Relaxed crystal structures

Co2O3 (R-3c), relaxed in r2SCAN:
{"group": "R-3c", "cell": {"a": 4.756, "c": 12.893}, "sites": [["Co", "12c", 0, 0, 0.1522], ["O", "18e", 0.3027, 0, 0.25]]}

Si2O3 (R-3c), relaxed in r2SCAN:
{"group": "R-3c", "cell": {"a": 5.043, "c": 20.762}, "sites": [["Si", "12c", 0, 0, 0.056], ["O", "18e", 0.4102, 0, 0.25]]}
